Relaxed crystal structures

Tl3InCl4 (Im-3m), relaxed in r2SCAN+rVV10:
{"group": "Im-3m", "cell": {"a": 7.577}, "sites": [["In", "2a", 0, 0, 0], ["Tl", "6b", 0, 0.5, 0.5], ["Cl", "8c", 0.25, 0.25, 0.25]]}

Tl4ICl3 (Im-3m), relaxed in r2SCAN+rVV10:
{"group": "Im-3m", "cell": {"a": 7.827}, "sites": [["I", "2a", 0, 0, 0], ["Cl", "6b", 0, 0.5, 0.5], ["Tl", "8c", 0.25, 0.25, 0.25]]}

Tl4IBr3 (Im-3m), relaxed in r2SCAN+rVV10:
{"group": "Im-3m", "cell": {"a": 8.027}, "sites": [["I", "2a", 0, 0, 0], ["Br", "6b", 0, 0.5, 0.5], ["Tl", "8c", 0.25, 0.25, 0.25]]}
